Relaxed structures: P-3m1 La2O3(0001) on Fm-3m CaF2(111)

1 cell of La2O3(0001) on 1 of CaF2(111), with [2-1-10] along [10-1]; the film is strained by −2.2% and −2.2% in the plane and +2.9% along its normal. The learned potential PET-MAD placed the film on the substrate, for up to three pairs of terminations. DFT then relaxed up to 6 Å on each side of the interface, with the rest of the substrate held and the rest of the film rigid, and the same atoms of each slab alone.

The interface (6 Ca, 12 F, 6 La and 9 O atoms), relaxed in r2SCAN+rVV10:
33
Lattice="3.8374 0 0 -1.9187 3.3233 0 0 0 50.4" pbc="T T F"
F 0.004 0.002 7.204
Ca 1.921 1.106 8.013
F 0.004 2.216 8.803
F 1.919 1.107 10.346
Ca -0.004 2.215 11.13
F 1.919 3.322 11.918
F 0 2.216 13.489
Ca 0 0 14.273
F 1.919 1.108 15.056
F 0 0 16.623
Ca 1.919 1.108 17.406
F 0 2.216 18.189
F 1.919 1.108 19.756
Ca 0 2.215 20.537
F 0 0.001 21.318
F 0 2.216 22.888
Ca 0 0.001 23.668
F 1.919 1.109 24.387
O 0.001 0.001 26.14
La 1.919 1.11 26.859
O 0.002 2.216 28.406
La -1.917 3.323 29.947
O 1.921 1.108 30.646
O 0.003 0 32.432
La 1.921 1.108 33.126
O 0.003 2.216 34.669
La 0.003 0 36.211
O 1.921 1.108 36.904
O 0.004 0.001 38.672
La 1.919 1.107 39.38
O 0.007 2.223 40.917
La -1.917 3.321 42.485
O 1.921 1.107 43.168

The strained slab of P-3m1 La2O3(0001) alone (6 La and 9 O atoms), relaxed in r2SCAN+rVV10:
15
Lattice="3.8374 0 0 -1.9187 3.3233 0 0 0 30.24" pbc="T T F"
O 0.005 0.001 6.641
La 1.924 1.108 7.309
O 0.006 2.216 8.86
La -1.914 3.323 10.396
O 1.924 1.107 11.094
O -1.914 3.323 12.883
La 1.924 1.107 13.577
O 0.006 2.215 15.12
La -1.913 3.323 16.662
O 1.924 1.107 17.355
O 0.007 0 19.123
La 1.922 1.106 19.831
O 0.009 2.222 21.368
La -1.915 3.32 22.936
O 1.923 1.106 23.619
